Relaxed structures from a DFT study of the Ga vacancy at the As core of the 30° Shockley partial in GaAs (F-43m)

They can include metastable forms and reference structures, such as a clean host or a free molecule. Learned potentials proposed many of the starting structures, and made any amorphous part.

The defect in the dipole's cell (As288Ga287, charge +1), relaxed in r2SCAN:
575
Lattice="21.4436 -19.6645 0.9696 20.3312 19.6645 -0.8532 0 0 16.0337" pbc="T T T"
As 12.497 9.402 -0.365
Ga 28.725 10.229 -0.283
As 17.197 6.135 -0.19
As 24.154 6.124 -0.154
Ga 19.52 6.944 -0.154
Ga 26.461 6.938 -0.205
As 19.492 9.397 -0.165
As 26.429 9.393 -0.208
Ga 14.831 10.214 -0.236
Ga 21.81 10.21 -0.158
As 14.857 12.674 -0.206
Ga 24.122 13.483 -0.15
Ga 24.222 3.671 -0.102
As 21.812 12.667 -0.119
Ga 17.188 13.488 -0.131
As 24.154 15.942 -0.065
As 17.253 15.944 -0.043
Ga 19.582 16.778 -0.015
As 12.887 -0.412 0.068
Ga 15.179 0.433 0.089
Ga 26.863 -2.858 0.232
Ga 12.982 -2.878 0.299
As 10.719 -3.806 0.439
As 31.645 -3.586 0.392
Ga 10.722 -6.258 0.488
Ga 31.625 -6.068 0.491
As 8.393 -6.992 0.6
Ga 6.122 -2.902 0.699
Ga 34 -2.807 0.861
As 6.312 -0.432 0.852
Ga 4.004 0.43 0.99
As 41.226 -0.423 1.106
Ga 38.934 0.416 1.164
As 4.228 2.884 1.203
Ga 6.574 3.7 1.237
As 34.164 -0.365 1.282
As 6.638 6.15 1.364
Ga 34.488 3.749 1.507
As 34.526 6.192 1.537
Ga 8.986 6.922 1.538
As 11.416 2.708 1.636
Ga 11.33 10.251 1.611
As 32.19 2.996 1.675
As 13.667 6.088 1.712
Ga 29.909 6.995 1.673
As 29.891 9.438 1.697
Ga 13.762 3.62 1.789
Ga 27.681 3.677 1.848
As 27.623 6.135 1.79
Ga 16.006 6.924 1.799
As 15.993 9.385 1.781
As 22.963 9.39 1.843
Ga 18.322 10.205 1.836
Ga 25.274 10.196 1.807
As 25.255 12.654 1.844
As 11.334 0.189 1.907
As 18.438 2.859 1.901
As 25.384 2.855 1.907
Ga 20.753 3.673 1.914
As 20.683 6.125 1.858
Ga 22.997 6.936 1.851
As 18.338 12.664 1.875
Ga 20.658 13.485 1.895
As 23.22 -0.419 2.04
As 30.044 -0.409 1.952
Ga 25.522 0.402 2.004
As 20.709 15.943 1.981
Ga 23.022 16.778 1.963
As 16.289 -0.418 2.102
Ga 18.587 0.413 2.057
As 18.731 -16.786 2.211
Ga 21.041 -15.954 2.177
As 21.045 -3.684 2.182
Ga 16.419 -2.87 2.206
Ga 23.358 -2.869 2.185
As 21.105 -13.5 2.251
Ga 16.497 -12.667 2.312
Ga 23.423 -12.68 2.259
As 16.502 -10.215 2.332
As 23.449 -10.225 2.286
Ga 18.811 -9.403 2.288
Ga 25.773 -9.412 2.327
As 18.791 -6.951 2.268
As 25.768 -6.956 2.301
Ga 14.164 -6.161 2.346
Ga 21.103 -6.136 2.251
As 14.123 -3.705 2.289
As 28.054 -3.68 2.279
Ga 30.374 -2.822 2.317
Ga 28.095 -6.136 2.372
Ga 32.17 0.655 2.376
As 30.453 -10.266 2.477
Ga 11.875 -9.44 2.464
As 11.865 -6.989 2.494
As 32.795 -6.937 2.532
Ga 9.558 -3.38 2.497
Ga 7.23 -6.228 2.627
As 7.205 -3.744 2.698
Ga 35.136 -6.15 2.755
As 35.191 -3.693 2.843
Ga 37.546 -2.889 2.939
Ga 7.101 0.538 2.937
As 2.853 -0.421 2.975
Ga 0.556 0.425 3.031
As 37.791 -0.435 3.149
Ga 35.507 0.367 3.247
As 7.779 2.848 3.264
As 35.616 2.857 3.461
Ga 10.205 3.535 3.603
As 10.165 6.03 3.568
Ga 33.378 6.99 3.56
As 12.492 9.392 3.641
Ga 31.084 3.847 3.689
As 31.05 6.263 3.681
Ga 12.492 6.916 3.69
Ga 28.737 10.213 3.724
As 14.937 2.849 3.843
As 28.842 2.86 3.84
As 17.19 6.123 3.82
Ga 26.467 6.943 3.801
As 19.488 9.391 3.843
As 26.432 9.397 3.802
Ga 14.825 10.213 3.772
As 14.845 12.677 3.803
As 21.92 2.854 3.928
Ga 17.265 3.674 3.887
Ga 24.224 3.669 3.905
As 24.161 6.124 3.853
Ga 19.514 6.937 3.854
Ga 21.805 10.204 3.852
As 21.808 12.661 3.889
Ga 17.177 13.486 3.881
Ga 24.119 13.474 3.87
As 24.15 15.935 3.945
Ga 22.066 0.403 4.036
Ga 28.914 0.379 3.976
As 17.232 15.943 3.976
Ga 19.559 16.778 3.999
As 12.715 -0.411 4.075
As 19.77 -0.417 4.053
As 26.629 -0.423 4.052
Ga 15.062 0.411 4.054
As 22.184 -16.779 4.175
Ga 17.576 -15.961 4.232
Ga 24.51 -15.948 4.185
As 17.581 -3.689 4.208
As 24.532 -3.691 4.213
Ga 19.884 -2.868 4.176
Ga 26.851 -2.867 4.248
As 17.638 -13.502 4.299
As 24.582 -13.495 4.266
Ga 19.947 -12.68 4.263
Ga 26.911 -12.68 4.327
As 19.965 -10.224 4.289
As 26.95 -10.222 4.346
Ga 15.35 -9.412 4.349
Ga 22.281 -9.408 4.286
As 15.332 -6.962 4.335
As 22.266 -6.954 4.265
Ga 17.637 -6.141 4.274
Ga 24.587 -6.144 4.289
Ga 12.968 -2.862 4.27
As 13.049 -10.236 4.437
As 29.3 -6.938 4.403
As 31.66 -3.585 4.397
Ga 29.286 -9.411 4.452
Ga 10.69 -6.194 4.512
Ga 31.63 -6.068 4.496
As 8.386 -6.997 4.618
As 10.679 -3.689 4.574
Ga 6.124 -2.927 4.773
Ga 34.039 -2.845 4.854
Ga 32.255 0.65 4.86
As 6.305 -0.46 4.959
Ga 3.987 0.432 4.998
As 41.16 -0.421 5.129
Ga 38.867 0.417 5.203
As 4.23 2.882 5.215
As 34.378 -0.431 5.276
Ga 6.577 3.692 5.285
As 6.64 6.146 5.364
Ga 34.509 3.754 5.485
As 34.534 6.195 5.544
Ga 8.991 6.911 5.542
As 32.228 2.976 5.638
Ga 11.329 10.251 5.617
As 11.39 2.779 5.707
As 13.678 6.112 5.727
Ga 29.904 7 5.712
As 29.891 9.439 5.72
Ga 13.732 3.653 5.808
Ga 27.673 3.68 5.827
As 27.618 6.137 5.799
Ga 16.013 6.936 5.809
As 15.997 9.393 5.787
Ga 18.325 10.206 5.844
Ga 25.267 10.189 5.818
As 30.242 -0.352 5.946
As 18.443 2.857 5.909
As 25.378 2.854 5.916
Ga 20.755 3.67 5.922
As 20.682 6.122 5.864
Ga 22.995 6.931 5.857
As 22.959 9.384 5.852
As 25.252 12.64 5.859
As 18.339 12.662 5.88
Ga 20.656 13.483 5.903
As 16.295 -0.421 6.037
Ga 18.593 0.409 6.026
Ga 25.487 0.4 6.043
As 20.703 15.94 5.983
Ga 23.012 16.776 5.974
As 23.197 -0.423 6.067
As 18.714 -16.784 6.223
Ga 21.027 -15.95 6.19
As 21.042 -3.686 6.197
Ga 16.419 -2.87 6.2
Ga 23.354 -2.872 6.197
Ga 11.612 0.368 6.199
As 21.098 -13.496 6.261
Ga 16.502 -12.665 6.318
Ga 23.417 -12.673 6.27
As 16.504 -10.215 6.346
As 23.448 -10.218 6.294
Ga 18.812 -9.403 6.299
Ga 25.775 -9.404 6.338
As 18.79 -6.951 6.283
As 25.775 -6.946 6.309
Ga 14.17 -6.157 6.337
Ga 21.102 -6.138 6.264
As 14.123 -3.699 6.267
As 28.076 -3.66 6.284
Ga 30.402 -2.785 6.316
Ga 11.881 -9.46 6.448
Ga 28.105 -6.122 6.378
As 30.454 -10.274 6.476
As 11.881 -7.018 6.461
As 32.79 -6.938 6.541
Ga 7.221 -6.229 6.649
As 7.21 -3.786 6.743
Ga 9.494 -3.006 6.661
Ga 35.13 -6.149 6.774
As 35.174 -3.69 6.878
Ga 37.523 -2.876 6.96
As 2.825 -0.421 6.969
Ga 0.545 0.428 7.015
Ga 7.337 0.463 7.017
As 9.502 -0.607 7.244
As 37.706 -0.416 7.203
Ga 35.41 0.446 7.335
As 7.754 2.873 7.3
As 35.597 2.906 7.483
Ga 10.152 3.611 7.624
As 10.157 6.085 7.594
Ga 33.373 6.989 7.571
Ga 31.086 3.726 7.676
As 31.07 6.18 7.68
Ga 12.492 6.938 7.701
As 12.496 9.409 7.65
Ga 28.723 10.218 7.736
As 14.953 2.854 7.84
As 28.814 2.883 7.839
As 17.199 6.134 7.828
Ga 26.459 6.932 7.812
As 26.427 9.385 7.811
Ga 14.831 10.217 7.78
As 14.855 12.676 7.81
Ga 29 0.438 7.912
As 21.917 2.851 7.939
Ga 17.269 3.685 7.891
Ga 24.222 3.668 7.916
As 24.153 6.121 7.863
Ga 19.52 6.942 7.862
As 19.49 9.395 7.852
Ga 21.806 10.205 7.861
As 21.803 12.661 7.899
Ga 17.185 13.488 7.887
Ga 24.111 13.475 7.877
As 26.699 -0.411 8.031
Ga 15.215 0.416 8.046
As 17.245 15.943 7.974
As 24.13 15.93 7.956
Ga 19.57 16.779 8.007
As 12.967 -0.461 8.087
As 19.728 -0.415 8.065
Ga 22.03 0.399 8.052
As 22.181 -16.778 8.179
Ga 17.575 -15.954 8.249
Ga 24.505 -15.943 8.196
As 17.566 -3.684 8.218
As 24.541 -3.683 8.221
Ga 19.871 -2.865 8.186
Ga 26.862 -2.859 8.249
As 17.635 -13.496 8.312
As 24.581 -13.492 8.27
Ga 19.945 -12.677 8.276
Ga 26.915 -12.687 8.336
As 19.966 -10.221 8.301
Ga 22.282 -9.405 8.297
As 15.316 -6.956 8.345
As 22.271 -6.95 8.275
Ga 17.624 -6.138 8.285
Ga 24.592 -6.137 8.297
Ga 12.99 -2.917 8.288
As 26.95 -10.226 8.352
Ga 15.339 -9.41 8.358
As 29.297 -6.94 8.409
As 31.645 -3.586 8.408
As 13.033 -10.226 8.453
Ga 29.286 -9.414 8.454
Ga 10.727 -6.307 8.497
Ga 31.625 -6.067 8.506
As 10.76 -3.896 8.498
As 8.392 -7.011 8.623
Ga 6.087 -2.899 8.764
Ga 34.001 -2.806 8.878
As 6.128 -0.426 8.918
Ga 3.892 0.454 9.014
As 41.201 -0.422 9.134
Ga 38.917 0.416 9.186
As 4.214 2.894 9.227
As 34.169 -0.364 9.301
Ga 6.573 3.7 9.297
As 6.635 6.154 9.384
Ga 34.488 3.751 9.527
As 34.525 6.195 9.56
Ga 8.98 6.942 9.56
Ga 11.331 10.259 9.627
As 11.433 2.818 9.676
As 32.19 2.996 9.693
As 13.694 6.137 9.729
Ga 29.908 6.994 9.691
As 29.892 9.435 9.716
As 9.584 -0.615 9.776
Ga 13.75 3.684 9.8
As 27.622 6.133 9.808
Ga 16.024 6.951 9.816
As 16.004 9.406 9.798
Ga 25.272 10.2 9.824
As 18.439 2.86 9.917
As 25.383 2.854 9.925
Ga 20.752 3.674 9.93
Ga 27.681 3.676 9.866
As 20.684 6.125 9.875
Ga 22.996 6.936 9.868
As 22.963 9.389 9.86
Ga 18.329 10.216 9.854
As 18.34 12.671 9.893
As 25.264 12.653 9.858
Ga 20.659 13.488 9.914
As 30.046 -0.409 9.969
Ga 11.775 0.403 10.024
Ga 25.517 0.401 10.023
As 20.704 15.944 10
Ga 23.015 16.779 9.986
As 16.293 -0.413 10.101
As 23.212 -0.419 10.062
Ga 18.587 0.411 10.067
As 18.723 -16.785 10.229
Ga 21.031 -15.95 10.198
As 21.04 -3.682 10.203
Ga 16.414 -2.865 10.22
Ga 23.355 -2.869 10.204
As 21.102 -13.496 10.269
Ga 16.495 -12.663 10.332
Ga 23.42 -12.676 10.28
As 23.448 -10.221 10.304
Ga 18.809 -9.4 10.308
Ga 25.773 -9.409 10.345
As 25.768 -6.954 10.318
As 18.787 -6.947 10.29
Ga 21.1 -6.134 10.271
As 14.124 -3.705 10.304
As 28.054 -3.681 10.296
Ga 30.375 -2.822 10.335
As 16.499 -10.21 10.355
Ga 14.16 -6.157 10.36
Ga 28.096 -6.137 10.388
Ga 9.561 -3.004 10.426
Ga 32.173 0.655 10.395
As 30.45 -10.251 10.49
Ga 11.877 -9.443 10.485
As 11.867 -7.002 10.514
As 32.795 -6.931 10.548
Ga 7.232 -6.198 10.64
As 7.256 -3.753 10.698
Ga 35.137 -6.147 10.773
Ga 7.496 0.416 10.791
As 35.191 -3.69 10.861
Ga 37.546 -2.887 10.96
As 2.815 -0.421 11.011
Ga 0.536 0.427 11.062
As 37.793 -0.435 11.179
Ga 35.509 0.367 11.271
As 7.801 2.834 11.274
As 35.615 2.858 11.481
Ga 10.174 3.612 11.598
As 10.166 6.088 11.59
Ga 33.376 6.999 11.585
Ga 31.084 3.848 11.708
As 31.05 6.265 11.7
Ga 12.497 6.942 11.705
As 12.499 9.413 11.659
Ga 28.736 10.227 11.739
As 14.94 2.864 11.844
As 17.198 6.133 11.836
Ga 26.466 6.947 11.818
As 26.433 9.401 11.817
Ga 14.832 10.226 11.79
As 14.85 12.687 11.822
As 21.918 2.854 11.945
As 28.843 2.861 11.858
Ga 17.263 3.682 11.9
Ga 24.222 3.67 11.923
As 24.161 6.125 11.87
Ga 19.52 6.944 11.871
As 19.494 9.398 11.86
Ga 21.811 10.212 11.868
As 21.819 12.669 11.904
Ga 17.183 13.493 11.9
Ga 24.131 13.489 11.877
As 24.18 15.947 11.95
Ga 28.914 0.379 11.993
As 17.238 15.948 11.996
Ga 19.566 16.78 12.021
As 12.792 -0.428 12.115
As 19.75 -0.413 12.08
As 26.628 -0.423 12.069
Ga 15.091 0.422 12.069
Ga 22.051 0.403 12.058
As 22.178 -16.777 12.192
Ga 24.503 -15.943 12.206
As 17.57 -3.681 12.23
As 24.531 -3.691 12.231
Ga 19.875 -2.863 12.197
Ga 17.575 -15.96 12.252
As 17.638 -13.501 12.318
As 24.581 -13.49 12.285
Ga 19.947 -12.679 12.283
Ga 26.912 -12.674 12.346
As 19.964 -10.223 12.308
Ga 22.281 -9.407 12.305
As 22.266 -6.953 12.284
Ga 17.627 -6.134 12.295
Ga 24.587 -6.143 12.307
Ga 12.94 -2.876 12.285
Ga 26.851 -2.868 12.265
As 26.95 -10.217 12.363
Ga 15.345 -9.4 12.372
As 15.32 -6.948 12.361
As 29.301 -6.934 12.421
As 31.661 -3.584 12.415
As 13.044 -10.226 12.466
Ga 29.286 -9.406 12.471
Ga 10.676 -6.136 12.498
Ga 31.631 -6.066 12.515
As 10.646 -3.668 12.504
As 8.39 -6.988 12.624
Ga 6.16 -2.887 12.74
As 6.393 -0.428 12.845
Ga 34.04 -2.845 12.872
Ga 32.255 0.651 12.879
Ga 4.085 0.425 12.959
As 41.172 -0.421 13.169
Ga 38.877 0.417 13.235
As 4.245 2.88 13.217
As 34.377 -0.431 13.297
Ga 6.591 3.687 13.265
As 6.646 6.144 13.375
Ga 34.509 3.755 13.504
As 34.534 6.197 13.564
Ga 8.988 6.927 13.562
Ga 11.331 10.256 13.637
As 11.403 2.816 13.672
As 32.228 2.976 13.656
As 13.688 6.128 13.738
Ga 29.904 7.008 13.729
As 29.889 9.449 13.735
Ga 13.73 3.672 13.803
Ga 27.673 3.683 13.844
As 27.619 6.141 13.816
Ga 16.019 6.947 13.822
As 16.004 9.402 13.804
Ga 25.274 10.205 13.832
As 18.439 2.86 13.923
As 25.377 2.856 13.933
Ga 20.753 3.672 13.938
As 20.684 6.125 13.883
Ga 22.998 6.937 13.874
As 22.965 9.392 13.868
Ga 18.331 10.214 13.86
As 18.348 12.669 13.897
As 25.269 12.659 13.869
Ga 20.668 13.491 13.916
As 30.242 -0.352 13.963
As 20.727 15.948 13.999
Ga 23.045 16.783 13.974
As 16.261 -0.411 14.091
As 23.193 -0.422 14.084
Ga 11.545 0.389 14.062
Ga 18.57 0.41 14.062
Ga 25.484 0.401 14.059
As 18.716 -16.784 14.242
Ga 21.03 -15.952 14.208
As 21.039 -3.684 14.214
Ga 16.402 -2.861 14.222
Ga 23.352 -2.872 14.215
As 21.101 -13.497 14.28
Ga 16.502 -12.662 14.336
Ga 23.419 -12.673 14.289
As 23.45 -10.218 14.313
Ga 18.811 -9.401 14.317
As 18.787 -6.948 14.299
As 25.776 -6.946 14.327
Ga 21.1 -6.136 14.281
As 14.099 -3.677 14.299
As 28.077 -3.66 14.301
Ga 30.402 -2.784 14.333
As 16.503 -10.212 14.363
Ga 25.776 -9.403 14.356
Ga 14.154 -6.137 14.367
Ga 28.106 -6.121 14.397
As 30.454 -10.261 14.501
Ga 11.871 -9.425 14.472
As 11.855 -6.972 14.468
As 32.792 -6.934 14.56
Ga 7.239 -6.19 14.649
Ga 9.517 -2.849 14.563
As 7.257 -3.743 14.719
Ga 35.132 -6.147 14.793
As 35.177 -3.688 14.897
Ga 7.518 0.429 14.889
Ga 37.527 -2.876 14.979
As 2.919 -0.416 14.963
Ga 0.612 0.422 15.036
As 9.661 -0.535 15.22
As 37.707 -0.417 15.225
As 7.753 2.858 15.286
Ga 35.41 0.446 15.355
As 35.6 2.904 15.499
Ga 10.128 3.584 15.583
As 10.164 6.067 15.611
Ga 33.371 6.995 15.586
Ga 31.086 3.729 15.693
As 31.07 6.183 15.696
Ga 12.492 6.929 15.714
As 14.954 2.86 15.843
Ga 29 0.44 15.927
As 28.814 2.885 15.855
Ga 17.272 3.687 15.907
As 26.7 -0.41 16.045
As 21.916 2.853 15.956
As 19.725 -0.414 16.087
Ga 22.029 0.401 16.071
As 22.196 -16.781 16.193
Ga 24.52 -15.953 16.196
As 17.562 -3.683 16.232
As 24.542 -3.683 16.237
Ga 19.869 -2.865 16.204
Ga 17.578 -15.955 16.266
As 17.637 -13.498 16.328
As 24.588 -13.499 16.286
Ga 19.947 -12.678 16.292
Ga 26.92 -12.691 16.343
As 19.968 -10.223 16.316
Ga 22.284 -9.405 16.313
As 22.272 -6.951 16.29
Ga 17.622 -6.136 16.301
Ga 24.593 -6.137 16.314
As 26.952 -10.229 16.37
Ga 15.338 -9.408 16.375
As 15.313 -6.953 16.361
As 29.297 -6.939 16.43
As 13.029 -10.216 16.465
Ga 29.286 -9.412 16.477
